Relaxed crystal structures

LiAg3O2 (Ibam), relaxed in PBE:
{"group": "Ibam", "cell": {"a": 6.069, "b": 10.007, "c": 5.736}, "sites": [["Li", "4a", 0, 0, 0.25], ["Ag", "4d", 0.5, 0, 0], ["Ag", "8e", 0.25, 0.25, 0.25], ["O", "8j", 0.183, 0.0959, 0]]}

LiAsO3 (R-3), relaxed in PBE:
{"group": "R-3", "cell": {"a": 4.885, "c": 14.515}, "sites": [["Li", "6c", 0, 0, 0.3699], ["As", "6c", 0, 0, 0.1619], ["O", "18f", 0.3257, 0.0359, 0.2389]]}

LiAsO3 (R3c), no spin, relaxed in PBE:
{"group": "R3c", "cell": {"a": 4.927, "c": 12.767}, "sites": [["Li", "6a", 0, 0, 0.285], ["As", "6a", 0, 0, 0.0007], ["O", "18b", 0.0512, 0.3449, 0.0719]]}
